Relaxed point defects in TiSc4N5 (C2/m)

Each is one defect in a periodic cell, named by the atoms that it adds and removes. Nearby atoms may have rearranged, and its site needn't be the most stable one. Unless it was free, the lattice is the bulk crystal's, which may come from another functional.

One N vacancy (N39Sc32Ti8), relaxed in r2SCAN:
79
Lattice="3.7917 -6.2678 -6.6879 -3.7917 -6.2678 6.6879 -2.824 0 -13.3666" pbc="T T T"
N -0.926 -6.268 -16.707
Sc 0.027 -6.268 -14.682
N -1.471 -7.837 -14.003
N -1.471 -4.698 -14.003
Ti -2.81 -9.405 -13.354
Ti -2.81 -3.13 -13.354
N 1.051 -6.268 -12.747
Sc -0.475 -7.831 -12.037
Sc -0.475 -4.705 -12.037
N -1.9 -9.401 -11.425
N -1.898 -6.268 -11.424
N -1.9 -3.135 -11.425
Sc -3.298 -10.965 -10.707
Sc -3.294 -7.841 -10.699
Sc 1.909 -6.268 -10.729
Sc -3.294 -4.695 -10.699
Sc -3.298 -1.571 -10.707
N 0.484 -7.835 -10.028
N 0.484 -4.7 -10.028
Sc -0.941 -6.268 -9.356
Sc -0.936 -9.403 -9.342
Sc -0.936 -3.132 -9.342
N -2.321 -10.966 -8.605
N -2.339 -7.829 -8.626
N 2.867 -6.268 -8.633
N -2.339 -4.706 -8.626
N -2.321 -1.569 -8.605
Sc -3.799 -9.392 -8.017
Sc 1.417 -7.82 -8.009
Sc -3.782 -6.268 -8.007
Sc 1.417 -4.716 -8.009
Sc -3.799 -3.143 -8.017
N -0.062 -9.421 -7.319
N -5.265 -7.831 -7.316
N -0.058 -6.268 -7.321
N -5.265 -4.704 -7.316
N -0.062 -3.115 -7.319
Ti -1.492 -10.836 -6.652
Ti -1.407 -7.792 -6.685
Ti 3.788 -6.268 -6.696
Ti -1.407 -4.743 -6.685
Ti -1.492 -1.699 -6.652
N 2.444 -7.831 -6.051
N 2.444 -4.704 -6.051
N -2.763 -9.418 -6.046
N -2.767 -6.268 -6.043
N -2.763 -3.118 -6.046
Sc 0.956 -9.405 -5.366
Sc -4.242 -7.832 -5.363
Sc 0.963 -6.268 -5.354
Sc -4.242 -4.704 -5.363
Sc 0.956 -3.131 -5.366
N -0.491 -10.969 -4.767
N -0.491 -1.567 -4.767
N -0.485 -7.83 -4.742
N -5.679 -6.268 -4.705
N -0.485 -4.705 -4.742
Sc -1.883 -9.4 -4.009
Sc -1.882 -6.268 -4.012
Sc -1.883 -3.136 -4.009
N 1.895 -9.4 -3.344
N -3.307 -7.827 -3.325
N -3.307 -4.708 -3.325
N 1.895 -3.135 -3.344
Sc 0.467 -10.969 -2.656
Sc 0.491 -7.833 -2.67
Sc -4.75 -6.268 -2.723
Sc 0.491 -4.702 -2.67
Sc 0.467 -1.567 -2.656
N -0.932 -9.398 -1.949
N -0.934 -6.268 -1.932
N -0.932 -3.138 -1.949
Sc -2.305 -7.896 -1.345
Sc -2.305 -4.64 -1.345
Ti -0.006 -6.268 -0.004
N -1.36 -7.83 0.634
N -1.36 -4.705 0.634
Sc -2.801 -6.268 1.376
N -1.91 -6.268 3.323
